Relaxed structures from a DFT study of a Si dangling bond (backed by one Ge, one O and one Si) near the interface of HfO2/SiO2 on Si0.75Ge0.25(001) strained to Si

They can include metastable forms and reference structures, such as a clean host or a free molecule. Learned potentials proposed many of the starting structures, and made any amorphous part.

A periodic cell (Ge44H7Hf66O260Si200, charge -1), relaxed in HSE06:
577
Lattice="10.8885 10.8885 0 -10.8885 10.8885 0 1.0626 -0.3853 38.1647" pbc="T T T"
O -2.569 8.127 0.141
O -8.044 13.644 0.09
O 2.844 13.643 0.091
O -2.569 19.016 0.14
Si -1.411 9.265 0.214
Si -6.844 14.742 0.237
Si 4.044 14.742 0.237
Si -1.411 20.154 0.213
Si 1.598 1.741 0.34
Si 1.999 7.06 0.301
Si -6.819 9.386 0.293
Si 4.069 9.386 0.292
Si 1.598 12.629 0.34
Si 1.999 17.949 0.301
Si -3.681 6.98 0.414
Si -3.682 17.87 0.412
Si -1.754 3.56 0.505
Si -3.395 12.683 0.509
Si 7.493 12.683 0.509
Si -1.755 14.448 0.505
Si 0.248 8.137 1.514
Si 0.248 19.026 1.512
Si 3.061 5.499 1.646
Ge -5.3 8.18 1.642
Ge 5.588 8.18 1.641
Ge -8.061 10.94 1.557
Si -2.382 10.93 1.648
Ge 2.827 10.94 1.556
Si 8.507 10.93 1.647
Si -5.216 13.66 1.627
Si 5.673 13.66 1.627
Si 3.061 16.388 1.645
Ge -2.584 5.384 1.746
Ge -2.586 16.272 1.744
Ge 0.064 2.753 1.772
Ge 0.064 13.64 1.772
Si -6.595 12.257 2.946
Si 4.294 12.256 2.946
Ge 1.55 4.21 3.007
Si -1.075 6.783 2.964
Si -9.373 9.523 2.981
Si 1.516 9.522 2.981
Ge -3.875 9.61 2.985
Ge 7.013 9.61 2.984
Ge 1.549 15.098 3.005
Si -1.077 17.672 2.961
Si -3.978 4.093 3.145
Si -6.557 6.799 3.113
Si 4.331 6.8 3.113
Si -3.978 14.982 3.144
Si -1.125 1.288 3.179
Si -1.125 12.176 3.179
Si -2.545 2.712 4.429
Si 0.194 5.504 4.446
Si -7.98 8.198 4.373
Ge -2.484 8.15 4.353
Si 2.909 8.197 4.375
Si -5.281 10.929 4.385
Si 5.608 10.929 4.385
Ge -7.958 13.619 4.362
Si -2.546 13.601 4.429
Ge 2.93 13.618 4.361
Si 0.191 16.392 4.441
Ge -2.484 19.039 4.351
Si -5.244 5.472 4.522
Si 5.644 5.472 4.522
Si -10.634 10.842 4.479
Si 0.255 10.841 4.479
Si 1.584 1.366 5.809
Si -1.161 4.093 5.785
Si 4.254 4.103 5.787
Si -3.85 6.827 5.828
Si 7.038 6.828 5.827
Si 1.563 6.853 5.756
Si -6.61 9.546 5.772
Si -1.148 9.514 5.777
Si 4.28 9.546 5.773
Si -3.916 12.257 5.755
Si 1.585 12.253 5.808
Si 6.972 12.256 5.755
Si -1.162 14.983 5.783
Si 4.254 14.99 5.786
Si 1.559 17.74 5.751
Si -1.15 20.403 5.775
Ge -2.537 10.888 7.135
Ge 8.353 10.889 7.136
Ge -5.28 13.606 7.149
Ge 5.611 13.608 7.15
Si 0.206 2.733 7.164
Si -2.485 5.47 7.179
Ge 2.899 5.478 7.163
Ge 0.179 8.146 7.178
Si -5.235 8.194 7.167
Si 5.653 8.194 7.169
Si -7.929 10.928 7.171
Si 2.96 10.928 7.172
Si 0.205 13.62 7.161
Si -2.487 16.358 7.178
Ge 2.896 16.367 7.157
Ge 0.179 19.035 7.173
Si -1.157 1.369 8.523
Ge -3.895 4.119 8.549
Si -6.579 6.815 8.533
Si 4.313 6.817 8.541
Ge -9.328 9.569 8.547
Si -1.154 12.254 8.52
Ge -3.899 15.01 8.548
Si 1.537 14.992 8.548
Si 1.536 4.106 8.553
Si -1.167 6.795 8.604
Si -3.884 9.534 8.561
Si 7.003 9.537 8.561
Ge 1.565 9.566 8.55
Si -6.602 12.259 8.589
Si 4.289 12.257 8.587
Si -1.17 17.687 8.6
Si 2.94 2.792 9.903
Si -5.269 5.475 9.94
Si 5.616 5.467 9.95
Si -2.535 8.182 9.944
Si 8.356 8.187 9.945
Si -5.203 10.914 9.933
Si 0.136 10.888 9.912
Si 5.688 10.916 9.938
Si 11.031 10.898 9.913
Ge -2.534 13.582 9.947
Si 2.942 13.681 9.902
Ge -2.525 2.701 9.955
Si 0.203 5.445 9.96
Ge -7.926 8.173 9.951
Ge 2.957 8.165 9.96
Si 0.203 16.335 9.95
Si 1.538 1.405 11.133
Si 1.547 12.278 11.124
Si -1.188 4.113 11.295
Si -3.912 6.825 11.275
Si 1.557 6.804 11.341
Si 6.974 6.832 11.277
Si -6.517 9.555 11.285
Si 4.371 9.554 11.283
Si -1.19 14.998 11.279
Si 1.559 17.695 11.325
Si 4.29 4.117 11.364
Si -1.195 9.536 11.356
Si 9.688 9.553 11.351
Si -3.892 12.227 11.395
Si 7 12.232 11.397
Si 4.305 15.002 11.353
Ge -7.937 10.997 12.492
Ge 2.948 10.985 12.503
Ge 0.166 13.54 12.54
Ge 0.188 2.682 12.564
Ge -2.549 5.498 12.687
Si 2.95 5.513 12.724
Ge -5.201 8.19 12.743
Si 0.179 8.157 12.695
Ge -2.567 16.363 12.68
Si 2.977 16.426 12.702
Si 0.203 19.074 12.674
Ge 5.679 8.186 12.752
Si -2.561 10.854 12.794
Si 8.34 10.878 12.808
Si -5.241 13.616 12.752
Si 5.662 13.626 12.762
Si -9.25 9.599 13.864
Si 1.631 9.577 13.861
Ge 1.561 14.961 13.874
Ge 1.469 4.165 13.953
Si -1.081 6.76 14.1
Si -6.626 12.233 14.063
Si -1.126 12.195 14.055
Si 4.283 12.218 14.057
Si 9.768 12.231 14.064
Si -3.916 14.989 14.143
Si 7 14.998 14.138
Si -1.156 17.739 14.06
Si -6.65 6.915 14.184
Si 4.222 6.907 14.179
Ge -3.846 9.505 14.349
Ge 7.032 9.525 14.339
Si 2.607 2.542 15.2
Si 2.632 13.381 15.218
Si 0.013 16.096 15.21
Si 0.545 0.192 15.284
Si -2.149 3.016 15.328
Si -7.631 8.779 15.332
Si 3.249 8.766 15.339
Si 0.546 11.054 15.286
Si -2.188 13.853 15.299
Si -5.031 5.752 15.432
Si 5.837 5.758 15.437
Si -5.835 10.429 15.367
Si 5.046 10.418 15.378
Si 0.136 5.341 15.543
Si -2.597 7.79 15.596
Si 8.246 7.828 15.618
O 1.564 1.387 15.719
O 1.556 12.262 15.723
O -1.082 4.135 15.823
O -1.088 14.989 15.774
O -3.821 6.747 15.877
O 7.062 6.744 15.879
H 0.766 16.705 16.325
O 3.076 3.274 16.577
O -2.725 13.092 16.645
O 8.154 13.108 16.643
O 3.057 14.173 16.57
O 0.305 10.242 16.696
O 0.309 21.145 16.693
O 2.492 8.668 16.822
H -5.604 10.849 16.78
H 5.29 10.848 16.785
O 2.48 19.545 16.809
O 5.137 5.39 16.864
O 5.146 16.263 16.855
O -1.982 8.045 17.112
O -1.993 18.951 17.117
Si 1.277 9.357 17.665
Si 1.281 20.258 17.658
Si 2.596 3.369 18.109
Si -3.023 13.601 18.146
Si 2.592 14.267 18.11
O -4.413 14.422 18.074
O 6.477 14.418 18.107
O -0.869 5.9 18.239
Si 7.87 13.594 18.151
O 1.073 14.871 18.231
O -0.842 16.803 18.172
O 1.076 3.95 18.261
Si 5.314 4.638 18.268
Si 5.321 15.529 18.269
Si -1.091 7.494 18.352
O 0.335 8.253 18.378
Si -1.093 18.391 18.351
O 0.333 19.147 18.358
O -1.66 14.36 18.632
O -1.655 3.445 18.664
O 2.669 12.796 18.749
O 3.831 4.207 18.783
Si -0.377 4.466 18.815
O -8.927 10.258 18.83
O 1.952 10.265 18.829
O -8.204 12.786 18.754
O 3.827 15.104 18.774
Si -0.382 15.375 18.799
O -3.4 12.378 19.111
O 7.483 12.356 19.097
O -4.958 5.577 19.448
O 5.94 5.564 19.448
Si -8.829 11.637 19.672
Si 2.053 11.641 19.669
O -1.869 7.771 19.79
O -1.863 18.636 19.789
O 0.555 1.25 20.049
O 0.551 12.151 20.047
O -4.228 10.076 20.133
O 6.662 10.064 20.133
O -0.157 4.678 20.396
Si -3.358 11.434 20.403
Si 7.529 11.426 20.399
O -0.175 15.596 20.376
O -1.77 11.133 20.627
O 9.117 11.129 20.627
Si -4.52 5.184 20.956
O -7.974 11.455 21.028
O 2.913 11.464 21.022
Si -4.518 16.068 20.959
Si -0.502 1.018 21.216
Si -0.502 11.911 21.217
O -3.08 4.533 21.25
O -3.078 15.418 21.254
Si -1.7 7.982 21.383
Hf -4.897 8.789 21.444
Hf 5.991 8.785 21.449
Si -1.696 18.867 21.384
O -5.623 15.046 21.598
O 5.264 15.048 21.593
O 6.362 6.649 21.666
O -4.53 6.652 21.667
O 3.235 5.759 21.836
O -0.552 8.942 21.807
O -3.832 12.101 21.789
O 7.054 12.096 21.783
O 3.237 16.649 21.834
O -0.542 19.827 21.79
Hf -1.188 4.451 21.981
Hf -1.184 15.344 21.981
O -0.864 2.397 22.068
O -6.739 8.228 22.059
O 4.147 8.226 22.053
O -0.862 13.293 22.064
O -1.582 6.565 22.227
O -3.053 8.546 22.2
O 7.841 8.544 22.198
O -1.578 17.453 22.231
O 2.839 3.147 22.336
O 1.55 7.708 22.317
O 2.838 14.038 22.332
O 1.552 18.595 22.316
Si 3.874 4.368 22.355
Si 3.875 15.257 22.353
O 0.16 0.273 22.498
Si 3.008 7.188 22.537
O 0.164 11.167 22.496
Si 3.01 18.077 22.538
O -5.473 10.249 22.733
O 5.414 10.248 22.733
Hf -7.767 11.921 22.93
Hf 3.121 11.923 22.926
O 0.375 4.8 23.316
Hf 0.694 9.236 23.298
O 0.379 15.689 23.311
Hf 0.694 20.123 23.295
O 2.594 9.96 23.447
Hf -3.322 6.624 23.48
O -8.297 9.956 23.451
Hf -3.321 17.512 23.481
Hf -4.318 11.732 23.675
Hf 6.57 11.733 23.672
O -6.008 12.817 23.73
O 4.878 12.816 23.728
O 1.577 1.818 23.887
O 1.579 12.709 23.887
O 3.831 4.596 24.011
O -4.43 5 23.99
O 3.832 15.485 24.009
O -4.428 15.889 23.99
Hf -0.46 1.541 24.107
O -2.047 4.861 24.114
Hf -0.458 12.431 24.108
O -2.044 15.747 24.109
O 3.34 7.206 24.21
O -5.016 7.597 24.216
O 5.872 7.598 24.211
O -2.49 12.866 24.164
O 8.395 12.867 24.163
O 3.339 18.093 24.211
Hf 1.833 3.828 24.336
Hf -6.447 9.186 24.282
Hf 4.44 9.188 24.283
Hf 1.835 14.717 24.336
O 0.565 7.826 24.827
O 0.564 18.713 24.825
Hf -0.474 6.03 24.887
O -2.173 7.433 24.942
O -0.255 10.611 24.896
O 10.631 10.608 24.896
Hf -0.473 16.917 24.887
O -2.173 18.32 24.941
O 6.214 10.151 25.049
O -4.675 10.15 25.051
Hf 5.032 5.912 25.152
O -7.183 11.217 25.233
O 3.706 11.215 25.235
Hf -3.398 14.49 25.175
Hf 7.49 14.491 25.176
Hf 5.033 16.799 25.153
O 0.106 3.058 25.421
O 0.107 13.949 25.421
O 1.365 5.48 25.618
O 1.365 16.369 25.617
O -4.324 12.561 25.684
O 6.562 12.56 25.683
Hf -6.362 13.071 25.862
Hf 4.527 13.07 25.862
O 2.705 3.003 26.054
O 2.705 13.893 26.054
O -5.312 14.891 26.097
O 5.575 14.889 26.098
Hf 2.148 7.311 26.17
O -7.188 8.77 26.185
O 3.701 8.769 26.186
Hf 2.148 18.2 26.17
O -4.2 6.262 26.494
O 6.688 6.264 26.493
O 3.746 6.02 26.671
O -2.285 9.761 26.68
O 8.602 9.759 26.68
O 3.745 16.908 26.671
O -1.111 5.992 26.766
O -1.111 16.88 26.765
Hf -2.595 7.572 26.939
Hf 8.293 7.573 26.939
Hf -0.367 10.422 26.948
Hf 10.521 10.421 26.947
Hf -4.068 10.639 26.909
Hf 6.821 10.64 26.907
O 1.451 0.766 27.02
O 1.275 9.116 27.035
O 1.452 11.656 27.02
O 1.275 20.004 27.034
O -2.912 3.746 27.073
Hf -7.874 10.465 27.069
Hf 3.015 10.464 27.071
O -2.911 14.636 27.072
O -0.965 1.448 27.205
O -0.965 12.338 27.205
Hf 0.93 2.704 27.317
Hf 0.931 13.594 27.318
O -6.203 11.785 27.509
O 4.685 11.785 27.51
O -4.392 8.821 27.721
O 6.495 8.822 27.72
Hf -4.385 4.911 28.059
Hf -4.386 15.8 28.057
O 1.935 6.895 28.228
O -0.92 7.927 28.18
O 1.935 17.783 28.228
O -0.92 18.815 28.179
O -3.635 12.022 28.34
O 7.253 12.021 28.339
O -0.509 3.906 28.361
O -0.509 14.796 28.36
O 2.233 3.779 28.48
Hf -2.022 13.38 28.538
Hf 8.866 13.379 28.539
O 2.233 14.667 28.48
O -5.988 14.566 28.635
O 4.9 14.567 28.637
Hf 3.372 5.462 28.652
O -2.871 6.166 28.708
Hf 3.372 16.351 28.653
O -2.87 17.055 28.706
Hf -0.939 5.851 28.904
Hf -0.938 16.74 28.904
O -5.679 6.393 29.007
O 5.21 6.393 29.007
O -8.122 9.709 29.035
O 2.766 9.709 29.036
O -0.273 10.321 29.029
O 10.615 10.32 29.029
Hf 0.824 8.502 29.136
Hf 0.825 19.391 29.135
Hf -5.3 12.763 29.359
Hf 5.588 12.763 29.36
O 0.915 1.86 29.52
Hf -5.126 8.33 29.549
Hf 5.762 8.33 29.549
O 0.915 12.749 29.521
O -3.597 14.345 29.569
O 7.291 14.344 29.57
O -5.49 10.48 29.81
O 5.399 10.48 29.811
O -7.165 12.39 30.057
O 3.724 12.39 30.057
O 0.169 6.928 30.271
O 0.169 17.817 30.27
Hf 2.35 2.963 30.361
O 9.261 12.75 30.427
O -1.628 12.75 30.427
Hf 2.35 13.852 30.361
O 2.887 5.098 30.536
O -3.515 8.212 30.532
O 7.374 8.212 30.532
O 2.886 15.987 30.536
Hf -7.285 10.36 30.683
Hf 3.604 10.36 30.683
Hf -0.002 11.365 30.741
Hf 10.886 11.365 30.741
O -1.351 4.637 30.914
O -1.351 15.525 30.914
O 0.894 9.348 31.044
O 0.896 20.236 31.043
O -6.48 8.477 31.056
O 4.409 8.476 31.056
O -5.04 13.374 31.403
O 5.849 13.374 31.404
Hf -2.965 14.118 31.557
Hf 7.923 14.118 31.558
O 1.941 0.834 31.759
O 1.059 3.675 31.823
O 1.941 11.723 31.76
O 1.059 14.564 31.823
Si -0.31 4.483 32.128
Si -3.178 8.4 32.098
Si 7.71 8.399 32.097
Si -0.31 15.371 32.128
O 3.506 3.377 32.22
O -3.819 4.913 32.242
O 3.506 14.266 32.22
O -3.819 15.801 32.241
Hf 0.268 7.854 32.302
Hf 0.269 18.743 32.301
O 2.394 7.204 32.418
O -1.721 7.836 32.354
O -1.013 10.977 32.436
O 9.876 10.976 32.436
O 2.394 18.092 32.418
O -1.72 18.724 32.353
O -3.425 9.942 32.482
O 7.464 9.942 32.483
Hf 2.512 5.177 32.617
Hf 2.512 16.066 32.616
Si -6.064 13.477 32.672
Si 4.825 13.477 32.672
O 0.349 5.8 32.773
O -3.078 12.584 32.791
O 7.811 12.584 32.791
O 0.349 16.688 32.772
O -4.384 7.58 32.912
O 6.505 7.58 32.911
O -7.679 9.83 32.859
O 3.21 9.83 32.859
O -6.642 11.997 33.034
O 4.246 11.997 33.035
O 4.731 5.944 33.1
Hf -6.835 7.943 33.121
Hf 4.053 7.943 33.121
Si -2.48 11.127 33.087
Si 8.409 11.126 33.087
Si -8.15 11.352 33.149
Si 2.738 11.352 33.149
O 4.731 16.832 33.1
O -1.118 3.572 33.236
Si -4.511 5.931 33.25
Si 6.378 5.931 33.249
O -1.118 14.461 33.235
O -5.465 14.188 34.01
O 5.424 14.188 34.01
O 0.291 8.705 34.093
O 0.292 19.593 34.093
O 1.916 0.773 34.463
O 1.915 11.661 34.463
O 2.442 5.191 34.576
O 2.441 16.08 34.576
O -3.703 5.834 34.662
O -2.627 10.943 34.708
O 8.262 10.943 34.709
O -3.702 16.722 34.66
Si -0.907 3.418 34.896
Si -0.908 14.306 34.896
O 3.418 7.598 34.975
O 3.417 18.487 34.975
O 0.619 2.87 35.235
O 0.618 13.758 35.235
O -1.264 4.893 35.433
O -1.628 7.447 35.404
O -2.095 13.372 35.423
O 8.793 13.371 35.424
O -1.264 15.781 35.433
O -1.628 18.336 35.403
O 3.483 2.517 35.487
Si -0.134 8.123 35.528
O 3.483 13.405 35.488
Si -5.782 13.664 35.538
Si 5.107 13.664 35.538
Si -0.134 19.011 35.527
Si 1.953 1.94 35.597
Si -2.405 6.046 35.626
Si 2.442 6.438 35.6
Si 1.952 12.828 35.597
Si -2.405 16.935 35.625
Si 2.441 17.327 35.599
Si -3.086 12.113 35.721
Si 7.803 12.113 35.721
O -4.696 12.44 35.66
O 6.193 12.44 35.659
O 0.935 6.966 35.873
O 0.935 17.855 35.873
O -0.076 9.188 36.781
O -5.45 14.651 36.793
O 5.438 14.65 36.793
O -0.076 20.077 36.78
O 1.866 1.241 37.051
O 2.84 5.867 37.069
O -3.023 5.979 37.121
O 1.866 12.129 37.051
O 2.84 16.756 37.069
O -3.024 16.868 37.12
H -5.11 9.576 37.249
H 5.778 9.575 37.248
O -2.779 11.655 37.227
O 8.109 11.655 37.227
H -0.207 3.609 37.347
H -0.207 14.497 37.347
O -6.869 7.905 37.981
O 4.019 7.905 37.981
